Relaxed structures from a DFT study of an O vacancy near the interface of SiO2 on the polar faces of 4H-SiC

They can include metastable forms and reference structures, such as a clean host or a free molecule. Learned potentials proposed many of the starting structures, and made any amorphous part.

A reaction's end (C91H10O62Si120), relaxed in r2SCAN:
283
Lattice="11.0972 0 0 -0.4268 11.089 0 -0.8096 0.6209 25.9901" pbc="T T T"
C 4.08 4.642 0.494
C 4.952 1.641 0.628
C 3.184 7.628 0.608
C 10.871 0.114 0.749
C 7.98 1.047 0.721
C 1.905 2.385 0.746
C 0.99 5.307 0.719
C 6.175 6.869 0.688
C 8.29 9.037 0.678
C 2.336 10.563 0.745
C 10.033 3.055 0.774
C 7.051 3.894 0.766
C 9.2 6.072 0.802
C 0.199 8.291 0.79
C 5.324 9.82 0.763
Si 3.645 2.903 1.219
Si 2.772 5.857 1.16
Si 6.614 2.178 1.333
Si 5.757 5.135 1.283
Si 7.87 7.329 1.335
Si 4.893 8.089 1.315
Si 1.911 8.82 1.328
Si 7.051 10.326 1.256
Si 4.053 11.047 1.344
Si 1.478 0.664 1.366
Si 0.624 3.582 1.371
Si 8.756 4.321 1.378
Si -0.209 6.588 1.425
Si 9.999 9.503 1.36
Si 9.653 1.367 1.481
C 3.637 2.898 3.15
C 2.767 5.843 3.116
C 1.485 0.667 3.248
C 6.611 2.15 3.222
C 5.745 5.112 3.184
C 7.892 7.32 3.22
C 4.893 8.072 3.202
C 1.921 8.804 3.219
C 10.015 9.52 3.245
C 7.05 10.311 3.178
C 4.052 11.035 3.226
C 9.619 1.387 3.317
C 0.636 3.608 3.251
C 8.752 4.356 3.252
C -0.206 6.571 3.279
Si 6.187 0.427 3.849
Si 3.202 1.177 3.844
Si 5.326 3.385 3.831
Si 2.358 4.124 3.811
Si 7.455 5.594 3.843
Si 4.465 6.34 3.813
Si 1.513 7.071 3.841
Si 6.606 8.57 3.824
Si 0.227 1.894 3.909
Si 8.315 2.631 3.878
Si 10.462 4.842 3.881
Si 9.597 7.803 3.877
Si 3.622 9.306 3.852
Si 0.634 10.024 3.868
Si 8.742 10.749 3.886
C 6.185 0.412 5.744
C 3.2 1.167 5.75
C 5.328 3.376 5.734
C 2.359 4.12 5.726
C 7.457 5.591 5.736
C 4.469 6.338 5.72
C 1.508 7.068 5.739
C 6.604 8.56 5.726
C 3.622 9.299 5.75
C 0.216 1.891 5.785
C 8.312 2.626 5.76
C 10.458 4.844 5.761
C 9.599 7.802 5.761
C 0.636 10.024 5.765
C 8.739 10.749 5.769
Si 1.497 0.662 6.396
Si 9.594 1.389 6.378
Si 6.6 2.132 6.37
Si 3.628 2.887 6.38
Si 0.655 3.623 6.374
Si 8.742 4.355 6.365
Si 5.744 5.106 6.354
Si 2.778 5.838 6.376
Si -0.202 6.573 6.365
Si 7.878 7.322 6.356
Si 4.899 8.061 6.365
Si 1.922 8.792 6.383
Si 10.025 9.526 6.392
Si 7.029 10.272 6.388
Si 4.052 11.02 6.383
C 8.743 4.35 8.243
C 5.739 5.104 8.24
C -0.2 6.574 8.243
C 7.874 7.324 8.233
C 1.494 0.661 8.288
C 9.591 1.383 8.252
C 6.594 2.119 8.255
C 3.628 2.877 8.282
C 0.658 3.62 8.254
C 2.773 5.833 8.277
C 4.899 8.056 8.263
C 1.922 8.789 8.277
C 10.025 9.527 8.277
C 7.027 10.271 8.282
C 4.048 11.011 8.282
Si 10.052 3.099 8.846
Si 7.004 3.85 8.836
Si 9.174 6.106 8.825
Si 7.887 0.91 8.911
Si 4.896 1.64 8.939
Si 1.924 2.392 8.922
Si 4.047 4.599 8.917
Si 1.066 5.338 8.909
Si 6.177 6.823 8.889
Si 3.201 7.556 8.918
Si 0.212 8.293 8.901
Si 8.31 9.037 8.9
Si 5.321 9.774 8.922
Si 2.347 10.513 8.917
Si -0.65 11.257 8.905
C 10.061 3.085 10.707
C 6.993 3.838 10.688
C 9.171 6.108 10.675
C 7.889 0.912 10.822
C 1.919 2.396 10.829
C 4.049 4.595 10.828
C 1.062 5.332 10.822
C 6.176 6.818 10.79
C 3.204 7.553 10.828
C 0.208 8.284 10.794
C 8.308 9.033 10.796
C 5.32 9.769 10.83
C 2.342 10.51 10.81
C -0.655 11.262 10.799
C 4.892 1.632 10.873
Si 8.741 4.343 11.104
Si 1.486 0.661 11.413
Si 9.599 1.415 11.448
Si 5.78 5.08 11.399
Si -0.251 6.55 11.4
Si 7.892 7.288 11.395
Si 1.911 8.786 11.431
Si 10.026 9.529 11.4
Si 7.032 10.267 11.438
Si 6.616 2.152 11.453
Si 3.613 2.883 11.503
Si 0.614 3.609 11.454
Si 2.775 5.827 11.466
Si 4.91 8.045 11.475
Si 4.035 10.977 11.499
C 8.745 4.326 12.829
C 1.491 0.658 13.272
C 5.823 5.064 13.283
C -0.286 6.52 13.302
C 7.908 7.259 13.296
C 1.889 8.777 13.311
C 10.028 9.542 13.27
C 7.032 10.265 13.323
C 9.595 1.44 13.423
C 6.628 2.163 13.386
C 0.573 3.609 13.404
C 2.79 5.835 13.379
C 4.925 8.032 13.422
C 4.034 10.95 13.441
C 3.595 2.894 13.462
Si 7.644 5.424 13.808
Si 8.365 2.864 13.882
Si 10.204 4.778 13.853
Si 4.563 6.276 13.95
Si 1.42 7.051 13.9
Si 9.6 7.804 13.87
Si 0.627 10.028 13.895
Si 8.74 10.767 13.92
Si 6.192 0.414 13.977
Si 3.176 1.124 13.979
Si 0.237 1.857 13.987
Si 5.354 3.396 13.976
Si 2.258 4.158 14.043
Si 6.666 8.516 13.966
Si 3.561 9.167 14.086
C 8.733 4.396 15.154
H 1.224 7.128 15.336
O 9.527 7.95 15.507
O 0.68 10.195 15.543
O 8.746 10.524 15.549
O 6.17 0.469 15.595
O 2.967 1.002 15.614
O 0.441 1.647 15.649
O 5.498 3.614 15.607
O 4.794 6.143 15.584
O 6.978 8.578 15.601
O 2.013 4.364 15.667
O 3.333 8.798 15.706
Si 8.474 9.028 16.132
Si 1.531 0.53 16.232
H 8.722 4.451 16.239
Si 5.178 4.89 16.557
H 10.291 1.788 16.922
Si 2.354 5.029 17.111
O 2.215 6.636 17.065
Si 2.95 8.084 17.143
Si 6.086 0.444 17.199
H 7.481 2.685 17.489
O 3.87 4.577 17.454
H 7.427 0.566 17.732
O 9.799 1.543 17.719
O 5.007 1.577 17.676
O 6.298 5.193 17.681
O 8.666 9.051 17.71
O 5.235 10.055 17.694
O 1.217 11.483 17.835
O 4.289 7.737 17.993
O 2.006 9.042 18.053
Si 8.649 2.473 18.341
O 1.491 4.432 18.339
O 9.194 4 18.552
Si 5.29 8.786 18.687
O 9.016 6.667 18.831
Si 1.439 10.281 18.934
O 6.686 8.023 18.963
Si 8.3 8.112 18.968
Si 4.617 2.173 19.139
Si 5.976 4.969 19.296
O 3.051 2.551 19.366
O 5.522 3.436 19.523
Si 8.883 5.222 19.555
O 0.008 10.01 19.629
O 8.214 1.734 19.734
Si 1.915 3.651 19.707
H 4.972 5.887 19.817
O 5.046 0.973 20.124
O 7.365 5.145 20.11
O 4.757 9.316 20.112
O 2.482 10.605 20.158
O 0.549 2.991 20.293
O 8.831 8.824 20.304
Si 4.043 10.656 20.658
O 9.926 5.03 20.77
Si 10.019 9.799 20.811
O 2.45 4.681 20.877
Si 8.669 1.332 21.233
O 9.29 11.171 21.27
Si -0.473 3.686 21.369
O 1.07 6.754 21.745
O 9.492 2.625 21.782
O -0.316 9.053 22.039
O 7.334 1.011 22.128
Si 1.693 5.312 22.178
O 4.514 10.71 22.208
O 0.483 4.266 22.565
Si 0.179 7.686 22.73
Si 5.639 11.569 23.021
O 9.973 6.822 23.196
O 2.589 5.606 23.494
O 5.243 1.607 23.81
O 1.129 7.987 24.016
O 8.862 4.473 24.095
O 4.083 3.717 24.199
O 6.204 10.689 24.242
O 9.797 2.041 24.313
O 5.125 5.99 24.313
O 3.946 8.17 24.255
O 6.686 8.269 24.264
O 2.432 10.132 24.331
O 8.737 10.382 24.315
O 0.026 11.235 24.319
O 2.639 1.59 24.352
Si 9.613 5.895 24.463
Si 3.705 5.202 24.599
Si 4.088 2.221 24.732
Si 2.453 8.57 24.746
Si 5.34 7.521 24.81
Si 7.332 9.694 24.809
Si 1.524 11.324 24.892
Si 9.659 11.631 24.873
Si 8.825 3.131 25.035
O 7.471 2.149 25.312
O -0.069 5.691 25.275
O 8.562 6.773 25.344
H 1.012 3.017 25.64
H 6.275 4.503 25.662
H -0.63 8.862 25.685
H 4.484 10.453 25.66

A reaction's end (C91H10O62Si120), relaxed in HSE06:
283
Lattice="11.0972 0 0 -0.4268 11.089 0 -0.8096 0.6209 25.9901" pbc="T T T"
C 4.043 4.627 0.506
C 3.155 7.622 0.632
C 7.952 1.043 0.747
C 4.922 1.63 0.667
C 0.958 5.296 0.733
C 6.143 6.858 0.708
C 8.264 9.025 0.718
C 10.838 0.113 0.78
C 1.876 2.379 0.776
C 10.003 3.049 0.804
C 7.022 3.888 0.786
C 9.176 6.066 0.815
C 0.174 8.289 0.816
C 5.292 9.816 0.8
C 2.306 10.56 0.774
Si 3.616 2.895 1.248
Si 2.741 5.849 1.178
Si 5.723 5.125 1.296
Si 4.864 8.083 1.34
Si 7.024 10.324 1.284
Si 1.448 0.661 1.395
Si 6.587 2.174 1.364
Si 0.597 3.577 1.399
Si 8.728 4.318 1.4
Si -0.234 6.583 1.446
Si 7.843 7.316 1.358
Si 1.886 8.818 1.354
Si 9.972 9.498 1.389
Si 4.023 11.041 1.379
Si 9.623 1.364 1.513
C 2.748 5.845 3.13
C 6.591 2.154 3.248
C 3.617 2.9 3.172
C 5.723 5.113 3.199
C 7.871 7.32 3.239
C 4.873 8.074 3.223
C 1.903 8.808 3.24
C 7.031 10.315 3.201
C 1.465 0.67 3.272
C 9.599 1.39 3.345
C 0.616 3.611 3.275
C 8.732 4.36 3.271
C -0.223 6.574 3.297
C 9.997 9.524 3.269
C 4.031 11.039 3.254
Si 5.307 3.39 3.85
Si 2.34 4.129 3.828
Si 4.446 6.344 3.828
Si 6.589 8.575 3.84
Si 6.169 0.432 3.87
Si 3.183 1.182 3.866
Si 0.209 1.898 3.931
Si 8.296 2.636 3.898
Si 10.443 4.847 3.898
Si 7.434 5.597 3.858
Si 1.497 7.075 3.856
Si 9.579 7.806 3.893
Si 3.605 9.31 3.873
Si 0.617 10.028 3.888
Si 8.723 10.753 3.907
C 5.317 3.388 5.748
C 2.349 4.133 5.737
C 7.445 5.603 5.748
C 4.458 6.351 5.731
C 6.593 8.574 5.738
C 6.174 0.424 5.76
C 3.189 1.18 5.767
C 0.206 1.903 5.802
C 8.301 2.639 5.776
C 10.448 4.856 5.774
C 1.5 7.081 5.75
C 9.589 7.814 5.773
C 3.612 9.312 5.766
C 0.626 10.036 5.781
C 8.727 10.761 5.785
Si 1.489 0.675 6.41
Si 9.584 1.402 6.389
Si 6.59 2.145 6.382
Si 3.619 2.901 6.392
Si 0.647 3.636 6.383
Si 8.732 4.369 6.373
Si 5.734 5.12 6.362
Si 2.769 5.852 6.385
Si -0.209 6.587 6.37
Si 7.868 7.337 6.362
Si 4.89 8.076 6.374
Si 1.914 8.807 6.394
Si 10.016 9.539 6.402
Si 7.019 10.285 6.4
Si 4.043 11.035 6.397
C 8.742 4.371 8.249
C 5.736 5.126 8.243
C -0.198 6.596 8.243
C 7.872 7.349 8.236
C 1.494 0.682 8.299
C 9.588 1.402 8.259
C 6.591 2.139 8.264
C 3.626 2.898 8.29
C 0.659 3.64 8.258
C 2.772 5.855 8.281
C 4.898 8.08 8.269
C 1.921 8.813 8.284
C 10.023 9.549 8.284
C 7.024 10.294 8.291
C 4.048 11.035 8.294
Si 10.054 3.119 8.845
Si 7.003 3.873 8.834
Si 9.176 6.133 8.817
Si 7.886 0.932 8.919
Si 4.896 1.665 8.949
Si 1.924 2.415 8.929
Si 4.046 4.622 8.92
Si 1.066 5.359 8.908
Si 6.175 6.846 8.888
Si 3.202 7.58 8.918
Si 0.213 8.316 8.9
Si 8.308 9.063 8.904
Si 5.32 9.8 8.931
Si 2.35 10.539 8.928
Si -0.649 11.28 8.91
C 10.071 3.11 10.701
C 6.999 3.868 10.681
C 9.182 6.145 10.659
C 7.896 0.942 10.827
C 1.928 2.428 10.834
C 4.056 4.625 10.825
C 1.07 5.358 10.813
C 6.182 6.849 10.782
C 3.211 7.585 10.821
C 0.216 8.315 10.787
C 8.312 9.069 10.796
C 5.327 9.804 10.839
C 2.357 10.546 10.822
C -0.645 11.293 10.799
C 4.9 1.669 10.881
Si 8.752 4.376 11.073
Si 1.495 0.695 11.417
Si 9.609 1.443 11.449
Si 5.789 5.112 11.387
Si -0.237 6.58 11.384
Si 7.901 7.32 11.376
Si 1.919 8.818 11.422
Si 10.035 9.561 11.39
Si 7.038 10.303 11.449
Si 6.627 2.187 11.454
Si 3.62 2.92 11.51
Si 0.619 3.638 11.452
Si 2.781 5.86 11.451
Si 4.918 8.077 11.467
Si 4.053 11.022 11.515
C 8.764 4.371 12.792
C 1.504 0.7 13.275
C 5.84 5.107 13.267
C -0.257 6.554 13.278
C 7.924 7.294 13.263
C 1.907 8.818 13.295
C 10.046 9.575 13.256
C 7.044 10.303 13.342
C 9.606 1.471 13.414
C 6.653 2.212 13.381
C 0.58 3.643 13.401
C 2.802 5.877 13.352
C 4.94 8.072 13.406
C 3.607 2.945 13.477
C 4.068 11.012 13.47
Si 8.391 2.917 13.846
Si 10.218 4.823 13.824
Si 7.664 5.468 13.772
Si 9.622 7.83 13.825
Si 4.571 6.316 13.92
Si 1.444 7.092 13.888
Si 0.645 10.065 13.882
Si 8.76 10.782 13.924
Si 6.235 0.479 14.031
Si 3.183 1.173 13.993
Si 0.241 1.891 13.997
Si 5.38 3.442 13.967
Si 2.258 4.217 14.034
Si 6.686 8.542 13.95
Si 3.583 9.231 14.05
C 8.748 4.469 15.1
H 1.277 7.158 15.335
O 9.568 7.936 15.454
O 0.688 10.226 15.525
O 2.946 1.062 15.622
O 5.562 3.658 15.599
O 1.967 4.506 15.641
O 4.784 6.17 15.551
O 7.012 8.554 15.579
O 8.77 10.493 15.559
O 6.312 0.612 15.659
O 0.409 1.663 15.661
O 3.348 8.931 15.659
H 8.676 1.549 15.88
H 8.514 2.279 15.914
Si 8.509 8.977 16.116
Si 1.516 0.559 16.225
H 8.736 4.512 16.187
Si 5.166 4.926 16.525
Si 2.376 5.132 17.084
O 2.435 6.745 17.098
Si 3.079 8.238 17.116
Si 6.407 0.81 17.274
H 10.229 1.638 17.282
O 3.85 4.548 17.377
O 6.204 5.298 17.695
O 8.755 8.855 17.681
O 5.012 1.52 17.763
O 4.526 8.174 17.817
O 6.091 10.368 17.85
O 1.175 11.487 17.827
O 9.709 1.309 18.02
O 2.069 9.097 18.041
O 1.479 4.566 18.306
Si 8.255 1.935 18.366
O 8.415 3.586 18.423
O 8.857 6.321 18.594
Si 5.59 9.05 18.646
Si 8.381 7.852 18.891
Si 1.452 10.3 18.93
O 6.779 8.032 19.052
Si 4.541 2.216 19.151
O 2.967 2.559 19.193
Si 5.802 5.063 19.29
Si 8.574 4.912 19.376
O 5.385 3.523 19.489
Si 1.866 3.652 19.604
O 0.045 9.977 19.64
O 7.934 1.357 19.848
H 4.777 5.986 19.765
O 4.877 9.564 19.988
O 0.534 2.894 20.118
O 7.174 5.199 20.138
O 9.124 8.389 20.208
O 2.492 10.621 20.151
O 4.903 1.158 20.304
O 9.721 4.649 20.471
Si 4.036 10.746 20.67
O 2.402 4.581 20.847
Si 10.061 9.576 20.77
Si -0.546 3.463 21.194
O 9.12 10.812 21.226
Si 8.601 1.04 21.274
O 9.555 2.296 21.668
O 1.036 6.632 21.749
O -0.248 8.964 22.049
Si 1.605 5.163 22.142
O 4.485 10.65 22.226
O 7.337 0.865 22.284
O 0.341 4.146 22.391
Si 0.199 7.591 22.749
Si 5.584 11.477 23.097
O 9.974 6.759 23.217
O 2.477 5.385 23.494
O 5.191 1.526 23.863
O 1.164 7.889 24.02
O 8.81 4.457 24.133
O 9.741 2.034 24.334
O 4.152 3.688 24.258
O 5.02 6.004 24.302
O 3.929 8.213 24.284
O 6.673 8.223 24.305
O 2.346 10.118 24.346
O 6.111 10.605 24.338
O 2.602 1.593 24.395
O 8.679 10.386 24.358
O -0.024 11.248 24.355
Si 9.582 5.864 24.494
Si 3.646 5.15 24.601
Si 4.065 2.193 24.776
Si 5.297 7.513 24.83
Si 2.427 8.565 24.77
Si 7.297 9.658 24.857
Si 1.476 11.327 24.923
Si 9.609 11.632 24.908
Si 8.781 3.117 25.072
O -0.106 5.656 25.313
O 7.435 2.135 25.361
O 8.558 6.765 25.375
H 0.985 3.009 25.673
H 6.241 4.493 25.682
H -0.655 8.866 25.711
H 4.451 10.45 25.698

A reaction's end (C91H10O62Si120), relaxed in HSE06:
283
Lattice="11.0972 0 0 -0.4268 11.089 0 -0.8096 0.6209 25.9901" pbc="T T T"
C 4.079 4.642 0.508
C 4.955 1.641 0.645
C 3.18 7.628 0.625
C 7.983 1.054 0.735
C 0.987 5.307 0.73
C 6.171 6.87 0.707
C 8.287 9.043 0.696
C 10.871 0.118 0.772
C 1.905 2.386 0.766
C 10.033 3.057 0.799
C 7.05 3.896 0.785
C 9.2 6.075 0.81
C 0.197 8.294 0.81
C 5.325 9.823 0.779
C 2.336 10.566 0.766
Si 3.647 2.903 1.234
Si 2.769 5.857 1.176
Si 5.754 5.136 1.298
Si 7.87 7.331 1.348
Si 4.89 8.091 1.331
Si 1.91 8.822 1.346
Si 7.051 10.333 1.275
Si 1.478 0.666 1.387
Si 6.615 2.181 1.355
Si 0.626 3.583 1.392
Si 8.755 4.325 1.396
Si -0.21 6.589 1.443
Si 9.996 9.505 1.378
Si 4.053 11.049 1.361
Si 9.652 1.369 1.503
C 2.767 5.844 3.127
C 6.61 2.151 3.239
C 3.638 2.899 3.162
C 5.743 5.113 3.197
C 7.891 7.322 3.231
C 4.891 8.074 3.215
C 1.921 8.805 3.233
C 7.05 10.314 3.192
C 4.052 11.037 3.24
C 1.485 0.668 3.264
C 9.618 1.388 3.337
C 0.636 3.609 3.268
C 8.752 4.358 3.267
C -0.206 6.572 3.294
C 10.014 9.521 3.259
Si 5.325 3.387 3.842
Si 2.359 4.125 3.822
Si 4.463 6.342 3.822
Si 6.606 8.572 3.833
Si 6.186 0.429 3.861
Si 3.202 1.179 3.856
Si 0.227 1.894 3.922
Si 8.314 2.632 3.89
Si 10.461 4.843 3.893
Si 7.453 5.596 3.852
Si 1.513 7.071 3.852
Si 9.596 7.804 3.888
Si 3.622 9.307 3.864
Si 0.634 10.025 3.88
Si 8.741 10.749 3.899
C 5.327 3.376 5.741
C 2.36 4.12 5.732
C 7.456 5.592 5.742
C 4.467 6.339 5.725
C 1.509 7.068 5.746
C 6.603 8.561 5.732
C 6.184 0.412 5.752
C 3.199 1.168 5.757
C 0.216 1.892 5.795
C 8.311 2.627 5.769
C 10.458 4.844 5.77
C 9.598 7.802 5.768
C 3.621 9.3 5.757
C 0.636 10.024 5.773
C 8.738 10.749 5.778
Si 1.497 0.662 6.401
Si 9.593 1.389 6.382
Si 6.599 2.132 6.374
Si 3.628 2.887 6.385
Si 0.656 3.623 6.378
Si 8.741 4.356 6.369
Si 5.743 5.107 6.357
Si 2.777 5.838 6.38
Si -0.202 6.573 6.368
Si 7.877 7.323 6.358
Si 4.898 8.062 6.368
Si 1.922 8.793 6.387
Si 10.025 9.525 6.396
Si 7.028 10.272 6.393
Si 4.051 11.021 6.388
C 8.743 4.349 8.245
C 5.738 5.104 8.239
C -0.199 6.574 8.243
C 7.873 7.325 8.232
C 1.494 0.66 8.29
C 9.59 1.382 8.252
C 6.592 2.118 8.256
C 3.628 2.876 8.283
C 0.659 3.62 8.254
C 2.773 5.833 8.277
C 4.899 8.056 8.263
C 1.921 8.788 8.277
C 10.025 9.526 8.279
C 7.026 10.271 8.283
C 4.048 11.011 8.284
Si 10.053 3.097 8.841
Si 7.002 3.849 8.83
Si 9.174 6.107 8.819
Si 7.886 0.909 8.91
Si 4.895 1.64 8.939
Si 1.923 2.391 8.921
Si 4.046 4.598 8.915
Si 1.066 5.338 8.908
Si 6.176 6.823 8.886
Si 3.201 7.556 8.916
Si 0.212 8.292 8.899
Si 8.309 9.037 8.898
Si 5.32 9.774 8.92
Si 2.347 10.513 8.915
Si -0.651 11.257 8.903
C 10.063 3.082 10.699
C 6.991 3.835 10.679
C 9.171 6.109 10.665
C 7.889 0.911 10.816
C 1.919 2.395 10.824
C 4.049 4.593 10.821
C 1.062 5.33 10.816
C 6.175 6.817 10.783
C 3.204 7.551 10.822
C 0.208 8.282 10.788
C 8.307 9.032 10.79
C 5.319 9.768 10.824
C 2.342 10.509 10.805
C -0.656 11.261 10.793
C 4.891 1.63 10.868
Si 8.741 4.341 11.082
Si 1.485 0.66 11.403
Si 9.598 1.414 11.441
Si 6.615 2.151 11.445
Si 0.613 3.607 11.447
Si 5.781 5.079 11.387
Si -0.251 6.548 11.39
Si 7.893 7.286 11.383
Si 1.911 8.784 11.422
Si 10.025 9.527 11.388
Si 7.031 10.267 11.429
Si 3.613 2.882 11.496
Si 2.775 5.826 11.455
Si 4.909 8.044 11.466
Si 4.034 10.977 11.492
C 8.746 4.323 12.805
C 1.489 0.657 13.259
C 5.826 5.063 13.267
C -0.285 6.515 13.288
C 7.908 7.253 13.28
C 1.889 8.774 13.299
C 10.027 9.539 13.256
C 7.03 10.263 13.311
C 9.593 1.438 13.411
C 6.629 2.162 13.373
C 0.571 3.607 13.393
C 2.792 5.833 13.363
C 4.925 8.031 13.408
C 4.032 10.947 13.43
C 3.594 2.894 13.452
Si 10.202 4.774 13.831
Si 7.646 5.419 13.784
Si 9.6 7.8 13.85
Si 8.365 2.864 13.858
Si 4.565 6.274 13.931
Si 1.421 7.047 13.883
Si 6.669 8.512 13.946
Si 0.626 10.026 13.878
Si 8.739 10.761 13.905
Si 6.19 0.413 13.964
Si 3.172 1.123 13.965
Si 0.235 1.854 13.975
Si 5.355 3.397 13.96
Si 2.256 4.16 14.03
Si 3.56 9.166 14.072
C 8.732 4.391 15.121
H 1.23 7.117 15.321
O 9.529 7.941 15.484
O 0.677 10.194 15.522
O 8.745 10.51 15.531
O 6.162 0.471 15.58
O 2.958 1.001 15.596
O 0.436 1.641 15.633
O 5.502 3.619 15.587
O 4.801 6.142 15.562
O 6.984 8.567 15.576
O 2.009 4.376 15.652
O 3.334 8.804 15.691
Si 8.476 9.014 16.11
Si 1.526 0.525 16.213
H 8.723 4.443 16.205
Si 5.18 4.892 16.534
H 10.293 1.799 16.915
O 2.225 6.647 17.044
Si 2.358 5.041 17.092
Si 2.955 8.095 17.13
Si 6.093 0.455 17.184
O 3.871 4.584 17.427
H 7.486 2.695 17.502
H 7.437 0.602 17.701
O 5.007 1.574 17.669
O 9.803 1.555 17.709
O 6.295 5.192 17.662
O 8.664 9.027 17.686
O 5.27 10.066 17.69
O 1.211 11.472 17.815
O 4.291 7.762 17.985
O 2.004 9.042 18.041
Si 8.659 2.477 18.346
O 1.505 4.457 18.33
O 9.199 4.003 18.554
Si 5.299 8.8 18.682
O 9.014 6.662 18.838
Si 1.442 10.28 18.922
O 6.688 8.031 18.964
Si 8.302 8.108 18.956
Si 4.611 2.18 19.125
O 3.049 2.566 19.347
Si 5.97 4.971 19.274
O 5.516 3.441 19.503
Si 8.877 5.219 19.558
O 0.021 10.011 19.636
O 8.237 1.728 19.736
Si 1.921 3.67 19.694
H 4.965 5.891 19.793
O 5.034 0.989 20.119
O 7.354 5.143 20.094
O 4.766 9.334 20.103
O 2.489 10.606 20.139
O 0.554 3.013 20.273
O 8.841 8.826 20.282
Si 4.044 10.668 20.648
O 9.905 5.017 20.782
Si 10.026 9.789 20.808
O 2.457 4.688 20.871
Si 8.682 1.322 21.234
O 9.289 11.153 21.273
Si -0.466 3.682 21.362
O 9.521 2.602 21.783
O 1.075 6.744 21.76
O -0.321 9.03 22.034
O 7.341 1.015 22.124
Si 1.703 5.302 22.179
O 4.52 10.725 22.196
O 0.496 4.256 22.553
Si 0.183 7.676 22.741
Si 5.646 11.575 23.017
O 9.984 6.811 23.221
O 2.596 5.582 23.498
O 5.247 1.602 23.819
O 1.136 7.987 24.021
O 8.862 4.472 24.128
O 4.103 3.716 24.224
O 6.212 10.689 24.232
O 9.785 2.04 24.338
O 5.12 5.997 24.333
O 3.942 8.174 24.278
O 6.682 8.273 24.295
O 8.74 10.384 24.348
O 0.026 11.252 24.346
O 2.648 1.589 24.375
O 2.423 10.133 24.353
Si 9.614 5.892 24.488
Si 3.709 5.198 24.612
Si 4.098 2.218 24.747
Si 5.334 7.526 24.832
Si 2.449 8.573 24.763
Si 7.329 9.701 24.826
Si 1.524 11.331 24.915
Si 9.658 11.635 24.9
Si 8.822 3.13 25.065
O -0.074 5.692 25.307
O 7.47 2.153 25.35
O 8.567 6.77 25.368
H 1.012 3.014 25.662
H 6.273 4.505 25.682
H -0.631 8.866 25.706
H 4.487 10.456 25.676
